Relaxed structures from a DFT study of the perfect 60° dislocation in InAs (F-43m)

They can include metastable forms and reference structures, such as a clean host or a free molecule. Learned potentials proposed many of the starting structures, and made any amorphous part.

A clean dipole's atoms and cell (144 As and 144 In atoms), relaxed in r2SCAN:
288
Lattice="20.3664 -21.2501 -0.932 24.426 21.2501 0.6571 0 0 8.6403" pbc="T T T"
As 19.241 -0.465 -0.132
As 26.707 -0.493 -0.115
In 14.202 0.244 -0.023
As 24.799 -3.987 0.147
In 19.739 -3.083 0.123
As 22.267 -18.157 0.239
In 24.813 -17.237 0.238
As 17.304 -4.005 0.205
In 27.296 -3.102 0.157
In 17.4 -17.291 0.296
As 24.981 -14.581 0.305
In 20.025 -13.716 0.321
As 20.064 -11.067 0.345
As 27.578 -11.043 0.344
In 22.547 -10.168 0.316
As 22.484 -7.517 0.274
As 30.117 -7.45 0.342
In 17.506 -6.644 0.315
In 24.974 -6.64 0.267
As 32.693 -3.709 0.312
As 17.552 -14.648 0.376
In 27.512 -13.718 0.356
In 15.152 -10.244 0.407
In 30.099 -10.152 0.418
As 15.085 -7.629 0.385
In 32.628 -6.451 0.411
In 12.544 -3.324 0.484
As 12.676 -11.094 0.552
In 10.153 -6.823 0.649
In 35.4 -2.997 0.641
As 7.664 -7.591 0.756
As 10.126 -4.243 0.76
As 43.578 -0.494 0.82
In 5.531 -3.03 0.87
As 11.991 -0.798 0.926
In 8.953 0.32 0.9
In 38.754 0.444 0.856
As 36.189 -0.427 0.95
As 39.337 3.047 1.016
As 6.272 -0.474 1.052
In 1.316 0.479 1.074
In 37.122 7.551 1.14
As 9.548 2.958 1.236
In 34.621 4.205 1.193
As 34.622 6.799 1.241
As 32.193 3.264 1.279
In 32.11 11.056 1.338
In 29.68 7.599 1.41
As 29.633 10.213 1.432
In 12.193 3.735 1.475
As 12.195 6.468 1.456
As 27.249 6.641 1.538
In 14.693 7.459 1.533
As 14.713 10.163 1.459
In 17.233 11.042 1.538
In 24.735 11.065 1.53
As 17.313 13.714 1.538
In 27.277 14.641 1.51
In 27.394 4.007 1.601
As 19.807 6.624 1.612
In 22.296 7.509 1.6
As 22.253 10.158 1.563
As 24.799 13.709 1.561
In 19.844 14.579 1.582
As 20.074 17.23 1.646
As 27.472 17.279 1.592
In 22.616 18.148 1.649
As 17.483 3.061 1.701
As 24.972 3.055 1.717
In 19.967 3.976 1.719
As 22.971 -0.479 2.037
As 30.389 -0.447 1.995
In 25.42 0.438 2.002
In 18.044 0.455 2.046
As 15.64 -0.512 2.14
As 21.009 -3.985 2.303
In 23.479 -3.098 2.276
In 32.561 0.889 2.349
As 18.569 -18.21 2.444
In 21.071 -17.252 2.407
As 26.272 -7.504 2.439
In 21.212 -6.629 2.423
As 28.67 -3.945 2.353
In 16.102 -3.121 2.387
In 31.196 -3.012 2.411
As 21.244 -14.603 2.475
In 16.365 -13.714 2.539
In 23.745 -13.702 2.47
As 23.801 -11.046 2.477
In 18.829 -10.172 2.504
In 26.307 -10.167 2.497
As 18.746 -7.53 2.477
In 28.78 -6.613 2.483
As 13.806 -4.306 2.547
As 16.366 -11.086 2.579
As 31.341 -11.113 2.595
As 33.878 -7.426 2.598
In 13.886 -6.889 2.596
In 11.43 -10.262 2.726
As 11.398 -7.666 2.782
In 36.433 -6.619 2.761
As 36.627 -3.95 2.81
In 6.492 -6.676 2.932
In 39.229 -3.106 2.878
As 6.55 -4.055 3.028
In 9.032 -3.3 2.957
As 39.885 -0.51 3.01
In 42.429 0.43 2.995
As 2.494 -0.45 3.213
In 5.045 0.487 3.173
In 35.203 0.719 3.152
In 38.254 4.052 3.19
As 9.615 -0.713 3.268
As 5.668 3.094 3.323
As 35.775 3.277 3.33
As 38.318 6.667 3.286
As 12.051 -0.974 3.428
In 8.277 3.908 3.378
In 30.982 4.176 3.447
As 8.387 6.592 3.447
In 33.4 7.628 3.417
As 33.351 10.226 3.484
As 30.93 6.774 3.556
In 10.931 7.425 3.591
In 13.463 11.11 3.602
In 28.417 11.091 3.606
As 13.619 3.009 3.742
As 16.012 6.607 3.717
In 26.012 7.531 3.701
As 18.499 10.158 3.707
As 25.957 10.169 3.685
In 21.005 11.039 3.724
As 21.082 13.692 3.739
As 28.441 13.717 3.663
In 23.584 14.6 3.729
As 28.633 3.108 3.768
In 16.149 3.94 3.828
As 23.55 6.619 3.766
In 18.522 7.496 3.761
As 23.812 17.244 3.799
In 26.318 18.197 3.765
As 21.262 3.069 3.902
In 23.722 3.977 3.861
In 29.101 0.512 4.107
As 19.281 -0.467 4.245
As 26.7 -0.492 4.197
In 14.199 0.445 4.173
In 21.726 0.45 4.189
As 24.793 -3.985 4.459
In 19.766 -3.085 4.463
In 27.291 -3.101 4.474
As 22.271 -18.158 4.56
In 17.399 -17.289 4.609
In 24.82 -17.254 4.563
As 24.985 -14.594 4.627
In 20.023 -13.713 4.639
In 22.544 -10.165 4.632
As 22.481 -7.513 4.588
In 17.512 -6.657 4.646
In 24.972 -6.637 4.584
As 17.337 -4.021 4.551
As 32.693 -3.709 4.633
In 12.47 -3.372 4.592
As 17.551 -14.646 4.682
In 27.517 -13.732 4.671
As 20.061 -11.064 4.659
As 27.58 -11.053 4.664
In 30.098 -10.155 4.735
As 30.117 -7.452 4.662
In 32.627 -6.451 4.732
In 15.152 -10.243 4.769
As 15.087 -7.629 4.792
As 12.674 -11.092 4.871
In 10.173 -6.84 4.964
In 35.399 -2.997 4.962
As 7.675 -7.587 5.072
As 10.1 -4.257 5.108
As 43.6 -0.496 5.142
In 5.528 -3.043 5.222
In 38.747 0.445 5.176
As 36.184 -0.426 5.27
As 39.336 3.047 5.335
As 6.122 -0.444 5.361
In 1.349 0.475 5.392
In 8.689 0.388 5.484
In 34.622 4.204 5.514
In 37.122 7.553 5.461
As 9.51 2.981 5.559
As 32.194 3.263 5.599
As 34.622 6.798 5.562
In 29.682 7.601 5.731
In 32.112 11.059 5.66
As 12.185 6.468 5.785
As 14.711 10.159 5.78
As 29.635 10.215 5.754
In 27.27 14.642 5.837
In 12.181 3.736 5.859
In 27.395 4.01 5.921
As 19.803 6.613 5.933
As 27.251 6.644 5.859
In 14.691 7.453 5.86
In 22.291 7.504 5.922
As 22.251 10.154 5.885
In 17.232 11.041 5.86
In 24.733 11.061 5.852
As 17.313 13.714 5.858
As 24.794 13.706 5.884
In 19.845 14.579 5.901
As 27.465 17.28 5.921
As 17.476 3.064 6.029
As 24.974 3.057 6.036
In 19.97 3.96 6.042
As 20.077 17.23 5.965
In 22.62 18.149 5.967
As 30.384 -0.447 6.314
In 17.899 0.437 6.329
In 25.444 0.444 6.329
As 15.438 -0.522 6.393
As 23.004 -0.482 6.367
As 21.029 -3.991 6.635
In 23.495 -3.102 6.603
In 21.069 -17.251 6.726
In 21.223 -6.635 6.747
As 28.666 -3.946 6.671
In 16.05 -3.125 6.67
In 31.193 -3.012 6.73
In 32.557 0.887 6.672
As 18.565 -18.203 6.762
As 21.243 -14.602 6.793
In 23.744 -13.699 6.784
As 23.798 -11.043 6.794
In 18.839 -10.175 6.828
In 26.305 -10.168 6.813
As 18.76 -7.536 6.803
As 26.269 -7.503 6.757
In 28.778 -6.615 6.802
As 13.65 -4.077 6.849
In 16.373 -13.747 6.859
As 16.391 -11.125 6.899
As 31.341 -11.104 6.916
As 33.88 -7.424 6.918
In 13.814 -6.701 6.916
In 11.443 -10.254 7.048
As 11.39 -7.655 7.116
In 36.435 -6.617 7.081
As 36.629 -3.948 7.129
In 6.522 -6.644 7.249
In 39.231 -3.105 7.197
In 9.099 -3.114 7.286
As 39.886 -0.508 7.326
In 42.428 0.435 7.304
As 6.64 -4.022 7.35
As 10.047 -0.684 7.387
In 35.201 0.717 7.475
In 38.252 4.048 7.509
As 2.493 -0.449 7.557
In 5.048 0.477 7.577
As 38.317 6.663 7.605
As 5.674 3.09 7.657
As 35.774 3.275 7.651
In 8.284 3.929 7.72
In 33.403 7.635 7.737
In 30.984 4.178 7.766
As 8.386 6.606 7.779
As 33.36 10.235 7.804
As 30.934 6.776 7.877
In 10.932 7.438 7.916
In 13.464 11.113 7.921
In 28.424 11.105 7.925
As 16.005 6.584 8.039
In 26.014 7.536 8.021
As 18.495 10.149 8.026
As 25.964 10.175 8.006
In 21 11.035 8.043
As 28.467 13.733 7.979
As 13.619 2.868 8.055
As 28.635 3.11 8.087
In 16.099 3.907 8.146
As 23.552 6.619 8.085
In 18.513 7.485 8.079
As 21.078 13.688 8.059
In 23.579 14.597 8.051
As 23.804 17.242 8.121
In 26.305 18.199 8.091
As 21.262 3.069 8.226
In 23.724 3.976 8.182
In 29.106 0.514 8.432
In 21.697 0.443 8.476

A clean dipole's atoms and cell (144 As and 144 In atoms), relaxed in r2SCAN:
288
Lattice="22.1781 -21.2024 0.0103 22.559 21.2024 -0.1899 0 0 8.6403" pbc="T T T"
As 42.232 -2.21 0.921
In 37.267 -1.321 0.936
As 37.293 1.325 0.924
In 32.327 2.211 0.939
In 39.784 2.212 0.909
As 32.353 4.857 0.927
In 27.387 5.745 0.942
In 34.844 5.745 0.913
As 27.414 8.391 0.93
As 34.87 8.391 0.901
In 22.448 9.279 0.945
In 29.905 9.279 0.915
As 22.475 11.925 0.934
As 29.932 11.924 0.903
In 17.509 12.813 0.949
In 24.966 12.813 0.919
As 17.536 15.459 0.938
As 24.993 15.459 0.907
In 20.027 16.346 0.922
In 27.484 16.346 0.892
In 22.545 19.88 0.896
In 27.198 -15.456 1.043
As 27.224 -12.81 1.031
In 22.258 -11.923 1.046
In 29.715 -11.922 1.016
As 22.284 -9.277 1.034
As 29.741 -9.276 1.004
In 17.319 -8.39 1.049
In 24.775 -8.389 1.019
In 32.232 -8.388 0.989
As 17.345 -5.744 1.037
As 24.801 -5.743 1.007
As 32.258 -5.742 0.977
In 19.836 -4.856 1.022
In 27.292 -4.855 0.992
In 34.749 -4.855 0.962
As 12.407 -2.21 1.04
As 19.861 -2.21 1.01
As 27.318 -2.208 0.98
As 34.776 -2.209 0.951
In 14.898 -1.323 1.024
In 22.352 -1.322 0.995
In 29.81 -1.321 0.965
As 7.468 1.324 1.044
As 14.923 1.324 1.013
As 22.378 1.324 0.983
As 29.835 1.324 0.954
In 9.959 2.212 1.028
In 17.413 2.212 0.998
In 24.869 2.212 0.968
As 9.985 4.858 1.017
As 17.439 4.858 0.986
As 24.896 4.858 0.956
In 12.475 5.747 1.002
In 19.93 5.746 0.972
As 12.501 8.393 0.99
As 19.957 8.392 0.96
In 14.992 9.28 0.976
As 15.018 11.927 0.964
As 22.191 -19.879 1.084
As 17.251 -16.345 1.087
As 24.707 -16.344 1.057
In 19.742 -15.458 1.073
As 19.768 -12.812 1.061
In 14.802 -11.924 1.076
As 14.829 -9.278 1.064
In 9.864 -8.39 1.078
As 9.89 -5.744 1.066
In 12.381 -4.856 1.051
As 4.951 -2.21 1.071
In 7.442 -1.322 1.055
In 2.503 2.212 1.059
As 33.468 -9.276 3.149
As 35.986 -5.742 3.122
In 31.021 -4.855 3.138
In 38.477 -4.855 3.108
As 31.046 -2.209 3.125
As 38.504 -2.209 3.096
In 26.081 -1.321 3.14
In 33.537 -1.321 3.111
In 40.995 -1.322 3.081
As 26.106 1.325 3.128
As 33.564 1.325 3.099
As 41.022 1.324 3.069
In 21.141 2.212 3.143
In 28.598 2.212 3.114
In 36.055 2.211 3.084
As 21.168 4.858 3.131
As 28.624 4.857 3.102
As 36.081 4.857 3.073
In 16.203 5.746 3.147
In 23.659 5.746 3.116
In 31.115 5.744 3.087
In 38.572 5.745 3.058
As 16.229 8.392 3.135
As 23.686 8.392 3.105
As 31.142 8.39 3.075
In 18.72 9.28 3.12
In 26.177 9.279 3.09
In 33.633 9.278 3.061
As 18.747 11.926 3.109
As 26.204 11.925 3.079
In 13.781 12.814 3.124
In 21.238 12.813 3.094
In 28.695 12.812 3.063
As 21.265 15.459 3.082
In 23.756 16.347 3.068
As 23.782 18.993 3.056
In 20.954 -18.991 3.244
As 20.98 -16.345 3.233
In 23.47 -15.457 3.217
As 16.04 -12.812 3.236
As 23.496 -12.811 3.206
As 30.951 -12.81 3.176
In 18.531 -11.923 3.221
In 25.987 -11.922 3.191
As 11.101 -9.278 3.238
As 18.557 -9.278 3.209
As 26.013 -9.276 3.179
In 13.592 -8.39 3.224
In 21.047 -8.389 3.194
In 28.504 -8.388 3.164
As 6.162 -5.744 3.242
As 13.618 -5.744 3.211
As 21.073 -5.743 3.182
As 28.529 -5.742 3.152
In 8.653 -4.857 3.227
In 16.108 -4.856 3.197
In 23.564 -4.855 3.167
As 8.678 -2.211 3.215
As 16.134 -2.21 3.184
As 23.59 -2.209 3.155
In 3.714 -1.322 3.231
In 11.169 -1.323 3.2
In 18.625 -1.322 3.17
As 3.74 1.324 3.219
As 11.194 1.323 3.189
As 18.65 1.324 3.158
In 6.231 2.212 3.204
In 13.685 2.212 3.173
As 6.257 4.858 3.193
As 13.712 4.858 3.162
In 8.747 5.746 3.177
In 11.264 9.28 3.151
As 42.232 -2.21 5.241
As 37.293 1.325 5.244
In 39.784 2.211 5.23
As 32.353 4.857 5.247
In 34.844 5.745 5.233
As 27.414 8.391 5.25
As 34.87 8.39 5.221
In 29.905 9.279 5.236
As 29.932 11.924 5.223
In 24.966 12.813 5.239
As 24.993 15.459 5.228
In 20.027 16.346 5.243
In 27.484 16.346 5.212
In 22.545 19.88 5.216
In 29.715 -11.922 5.336
As 29.741 -9.276 5.324
In 24.775 -8.389 5.339
In 32.232 -8.388 5.31
As 24.801 -5.743 5.327
As 32.258 -5.742 5.298
In 19.836 -4.856 5.342
In 27.292 -4.855 5.312
In 34.749 -4.854 5.283
As 19.861 -2.21 5.33
As 27.318 -2.208 5.3
As 34.775 -2.208 5.271
In 14.898 -1.322 5.345
In 22.352 -1.322 5.315
In 29.809 -1.321 5.286
In 37.267 -1.321 5.256
As 14.923 1.325 5.333
As 22.378 1.324 5.303
As 29.835 1.325 5.274
In 9.959 2.212 5.349
In 17.414 2.212 5.318
In 24.869 2.212 5.288
In 32.327 2.211 5.259
As 9.984 4.858 5.337
As 17.439 4.858 5.307
As 24.896 4.858 5.276
In 12.475 5.747 5.322
In 19.93 5.746 5.292
In 27.387 5.745 5.262
As 12.501 8.393 5.311
As 19.957 8.392 5.28
In 14.992 9.281 5.296
In 22.448 9.279 5.265
As 15.018 11.927 5.284
As 22.475 11.925 5.254
In 17.509 12.813 5.269
As 17.536 15.459 5.258
As 22.191 -19.879 5.404
As 17.251 -16.345 5.407
As 24.708 -16.344 5.377
In 19.742 -15.458 5.393
In 27.198 -15.456 5.363
As 19.768 -12.812 5.381
As 27.224 -12.81 5.351
In 14.802 -11.924 5.396
In 22.258 -11.923 5.366
As 14.829 -9.278 5.384
As 22.284 -9.277 5.354
In 9.864 -8.39 5.398
In 17.319 -8.39 5.369
As 9.89 -5.744 5.387
As 17.345 -5.744 5.357
In 12.381 -4.856 5.371
As 4.951 -2.21 5.391
As 12.407 -2.21 5.36
In 7.442 -1.322 5.375
As 7.468 1.324 5.364
In 2.503 2.212 5.379
As 35.986 -5.742 7.443
In 38.477 -4.855 7.428
As 31.047 -2.209 7.446
As 38.504 -2.209 7.416
In 33.538 -1.322 7.431
In 40.995 -1.322 7.402
As 26.106 1.325 7.448
As 33.564 1.324 7.419
As 41.022 1.324 7.39
In 28.598 2.212 7.434
In 36.055 2.211 7.405
As 28.624 4.857 7.422
As 36.082 4.857 7.393
In 23.659 5.746 7.436
In 31.115 5.744 7.407
In 38.573 5.745 7.378
As 23.686 8.392 7.425
As 31.142 8.39 7.396
In 18.72 9.28 7.44
In 26.177 9.279 7.41
In 33.633 9.278 7.381
As 18.747 11.926 7.429
As 26.204 11.925 7.399
In 13.781 12.814 7.444
In 21.238 12.813 7.414
In 28.695 12.812 7.384
As 21.265 15.459 7.403
In 23.756 16.347 7.388
As 23.782 18.993 7.376
In 23.47 -15.457 7.538
As 23.496 -12.811 7.526
As 30.951 -12.81 7.496
In 18.531 -11.923 7.541
In 25.987 -11.922 7.511
As 18.557 -9.278 7.529
As 26.013 -9.276 7.499
As 33.468 -9.276 7.469
In 13.591 -8.39 7.544
In 21.047 -8.389 7.514
In 28.504 -8.388 7.484
As 13.618 -5.744 7.531
As 21.073 -5.743 7.502
As 28.529 -5.742 7.472
In 8.653 -4.857 7.547
In 16.108 -4.856 7.517
In 23.564 -4.855 7.487
In 31.02 -4.855 7.458
As 8.679 -2.211 7.535
As 16.134 -2.21 7.504
As 23.59 -2.209 7.475
In 11.169 -1.323 7.52
In 18.625 -1.322 7.49
In 26.081 -1.321 7.461
As 3.74 1.324 7.539
As 11.196 1.324 7.509
As 18.65 1.324 7.478
In 6.231 2.212 7.524
In 13.687 2.213 7.494
In 21.141 2.212 7.463
As 6.257 4.858 7.513
As 13.712 4.859 7.482
As 21.168 4.858 7.452
In 8.747 5.746 7.497
In 16.203 5.747 7.467
As 16.229 8.393 7.456
In 11.264 9.28 7.471
In 20.954 -18.991 7.565
As 20.98 -16.345 7.553
As 16.04 -12.812 7.556
As 11.101 -9.278 7.558
As 6.162 -5.744 7.562
In 3.714 -1.322 7.551

A clean dipole's atoms and cell (144 As and 144 In atoms), relaxed in r2SCAN:
288
Lattice="22.4549 -21.1669 -0.0052 22.4477 21.1669 -0.0077 0 0 8.6403" pbc="T T T"
As 22.454 -19.843 1.075
As 17.464 -16.316 1.076
As 24.948 -16.315 1.073
In 19.958 -15.434 1.075
In 27.442 -15.432 1.073
As 19.957 -12.788 1.075
As 27.441 -12.787 1.073
In 14.968 -11.906 1.076
In 22.452 -11.905 1.074
In 29.935 -11.904 1.072
As 14.968 -9.26 1.076
As 22.451 -9.26 1.074
As 29.935 -9.258 1.072
In 9.979 -8.378 1.076
In 17.462 -8.378 1.075
In 24.945 -8.377 1.073
In 32.429 -8.376 1.071
As 9.978 -5.733 1.077
As 17.461 -5.732 1.075
As 24.945 -5.731 1.073
As 32.429 -5.73 1.071
In 12.473 -4.85 1.075
In 19.955 -4.85 1.073
In 27.439 -4.848 1.071
In 34.923 -4.849 1.069
As 4.989 -2.204 1.079
As 12.472 -2.205 1.076
As 19.954 -2.204 1.073
As 27.438 -2.203 1.072
As 34.924 -2.203 1.07
As 42.408 -2.204 1.068
In 7.483 -1.322 1.077
In 14.966 -1.322 1.074
In 22.448 -1.322 1.072
In 29.933 -1.321 1.07
In 37.418 -1.321 1.069
As 7.482 1.323 1.078
As 14.965 1.323 1.075
As 22.447 1.324 1.072
As 29.932 1.324 1.071
As 37.418 1.324 1.069
In 2.493 2.206 1.079
In 9.976 2.206 1.076
In 17.459 2.206 1.073
In 24.942 2.206 1.071
In 32.427 2.206 1.07
In 39.913 2.206 1.068
As 9.976 4.852 1.077
As 17.458 4.852 1.074
As 24.942 4.852 1.071
As 32.427 4.851 1.07
In 12.47 5.735 1.076
In 19.952 5.734 1.073
In 27.437 5.733 1.071
In 34.922 5.733 1.069
As 12.469 8.381 1.076
As 19.953 8.38 1.073
As 27.437 8.379 1.07
As 34.921 8.379 1.069
In 14.964 9.263 1.075
In 22.447 9.261 1.072
In 29.932 9.261 1.07
As 14.963 11.909 1.075
As 22.448 11.907 1.072
As 29.932 11.906 1.07
In 17.458 12.79 1.074
In 24.942 12.789 1.071
As 17.458 15.435 1.074
As 24.942 15.435 1.072
In 19.953 16.317 1.073
In 27.436 16.317 1.07
In 22.447 19.845 1.072
In 21.207 -18.961 3.235
As 21.206 -16.315 3.235
In 23.701 -15.433 3.233
As 16.216 -12.788 3.236
As 23.7 -12.787 3.234
As 31.182 -12.787 3.232
In 18.71 -11.905 3.235
In 26.194 -11.904 3.232
As 11.226 -9.261 3.236
As 18.709 -9.26 3.235
As 26.193 -9.258 3.233
As 33.676 -9.258 3.231
In 13.72 -8.378 3.236
In 21.204 -8.377 3.234
In 28.687 -8.376 3.232
As 6.236 -5.732 3.238
As 13.72 -5.732 3.235
As 21.203 -5.732 3.233
As 28.687 -5.73 3.231
As 36.171 -5.731 3.23
In 8.731 -4.851 3.237
In 16.214 -4.85 3.235
In 23.697 -4.849 3.233
In 31.181 -4.849 3.231
In 38.665 -4.849 3.229
As 8.73 -2.205 3.237
As 16.213 -2.204 3.234
As 23.696 -2.203 3.232
As 31.18 -2.203 3.231
As 38.666 -2.203 3.229
In 3.741 -1.322 3.239
In 11.224 -1.323 3.236
In 18.707 -1.322 3.233
In 26.191 -1.321 3.232
In 33.675 -1.321 3.23
In 41.16 -1.322 3.228
As 3.741 1.324 3.239
As 11.223 1.323 3.236
As 18.706 1.324 3.233
As 26.19 1.325 3.231
As 33.675 1.324 3.23
As 41.16 1.324 3.228
In 6.235 2.206 3.238
In 13.717 2.206 3.235
In 21.2 2.207 3.232
In 28.685 2.206 3.231
In 36.17 2.206 3.229
As 6.234 4.852 3.238
As 13.717 4.852 3.236
As 21.2 4.852 3.233
As 28.684 4.851 3.231
As 36.169 4.851 3.229
In 8.728 5.734 3.237
In 16.211 5.735 3.234
In 23.695 5.734 3.231
In 31.179 5.733 3.23
In 38.664 5.733 3.228
As 16.211 8.38 3.235
As 23.696 8.38 3.232
As 31.179 8.378 3.23
In 11.222 9.263 3.236
In 18.705 9.262 3.233
In 26.19 9.262 3.23
In 33.673 9.261 3.229
As 18.706 11.908 3.234
As 26.19 11.907 3.231
In 13.716 12.791 3.235
In 21.2 12.79 3.232
In 28.684 12.789 3.23
As 21.2 15.435 3.233
In 23.695 16.317 3.232
As 23.695 18.963 3.232
As 22.454 -19.843 5.395
As 17.464 -16.316 5.396
As 24.948 -16.315 5.394
In 19.958 -15.434 5.395
In 27.442 -15.432 5.393
As 19.957 -12.788 5.395
As 27.441 -12.787 5.393
In 14.968 -11.906 5.396
In 22.452 -11.905 5.394
In 29.935 -11.904 5.392
As 14.968 -9.26 5.396
As 22.451 -9.26 5.394
As 29.935 -9.258 5.392
In 9.979 -8.378 5.397
In 17.462 -8.378 5.395
In 24.945 -8.377 5.393
In 32.429 -8.376 5.391
As 9.978 -5.733 5.397
As 17.461 -5.732 5.395
As 24.945 -5.731 5.393
As 32.429 -5.73 5.391
In 12.473 -4.85 5.395
In 19.955 -4.85 5.393
In 27.439 -4.848 5.392
In 34.923 -4.848 5.39
As 4.989 -2.204 5.399
As 12.472 -2.205 5.396
As 19.954 -2.204 5.393
As 27.438 -2.203 5.392
As 34.923 -2.203 5.39
As 42.408 -2.204 5.388
In 7.483 -1.322 5.397
In 14.966 -1.322 5.394
In 22.448 -1.322 5.392
In 29.933 -1.321 5.391
In 37.418 -1.321 5.389
As 7.482 1.324 5.398
As 14.965 1.325 5.395
As 22.447 1.324 5.392
As 29.932 1.324 5.391
As 37.418 1.324 5.389
In 2.493 2.206 5.399
In 9.977 2.207 5.397
In 17.459 2.206 5.393
In 24.942 2.206 5.391
In 32.427 2.206 5.39
In 39.912 2.206 5.388
As 9.976 4.852 5.397
As 17.458 4.852 5.394
As 24.942 4.852 5.391
As 32.427 4.851 5.39
In 12.47 5.735 5.395
In 19.952 5.734 5.393
In 27.437 5.733 5.391
In 34.921 5.733 5.389
As 12.469 8.381 5.396
As 19.953 8.38 5.393
As 27.437 8.379 5.39
As 34.921 8.379 5.389
In 14.964 9.263 5.395
In 22.447 9.261 5.392
In 29.932 9.261 5.39
As 14.963 11.909 5.395
As 22.448 11.907 5.393
As 29.932 11.906 5.39
In 17.458 12.79 5.394
In 24.942 12.789 5.391
As 17.458 15.435 5.394
As 24.942 15.435 5.392
In 19.953 16.317 5.393
In 27.436 16.317 5.39
In 22.447 19.845 5.392
As 36.171 -5.731 7.55
In 38.665 -4.849 7.549
As 38.666 -2.203 7.549
In 41.16 -1.322 7.548
As 41.16 1.324 7.548
In 36.169 2.206 7.55
As 36.169 4.851 7.55
In 38.664 5.733 7.548
In 33.673 9.261 7.549
In 28.684 12.789 7.55
In 21.207 -18.961 7.555
As 21.206 -16.315 7.555
In 23.701 -15.433 7.554
As 16.216 -12.788 7.556
As 23.7 -12.787 7.554
As 31.182 -12.787 7.552
In 18.71 -11.905 7.555
In 26.194 -11.904 7.553
As 11.226 -9.261 7.557
As 18.709 -9.26 7.555
As 26.193 -9.258 7.553
As 33.676 -9.258 7.551
In 13.72 -8.378 7.556
In 21.204 -8.377 7.554
In 28.687 -8.376 7.552
As 6.236 -5.732 7.558
As 13.72 -5.732 7.555
As 21.203 -5.732 7.554
As 28.687 -5.731 7.552
In 8.73 -4.851 7.557
In 16.214 -4.85 7.555
In 23.697 -4.849 7.553
In 31.181 -4.849 7.551
As 8.73 -2.205 7.557
As 16.213 -2.204 7.554
As 23.696 -2.203 7.552
As 31.181 -2.203 7.551
In 3.741 -1.322 7.559
In 11.224 -1.322 7.556
In 18.707 -1.322 7.554
In 26.19 -1.321 7.552
In 33.676 -1.322 7.55
As 3.741 1.324 7.559
As 11.224 1.323 7.557
As 18.706 1.324 7.553
As 26.19 1.325 7.551
As 33.675 1.323 7.55
In 6.235 2.206 7.558
In 13.718 2.207 7.555
In 21.2 2.206 7.552
In 28.685 2.206 7.551
As 6.234 4.852 7.558
As 13.717 4.853 7.556
As 21.2 4.852 7.553
As 28.684 4.851 7.551
In 8.728 5.735 7.557
In 16.211 5.735 7.554
In 23.695 5.734 7.551
In 31.179 5.733 7.55
As 16.211 8.381 7.555
As 23.696 8.38 7.552
As 31.179 8.378 7.55
In 11.222 9.263 7.556
In 18.705 9.262 7.553
In 26.19 9.261 7.551
As 18.706 11.908 7.554
As 26.19 11.907 7.551
In 13.716 12.79 7.555
In 21.2 12.79 7.552
As 21.2 15.435 7.553
In 23.695 16.317 7.552
As 23.695 18.963 7.552
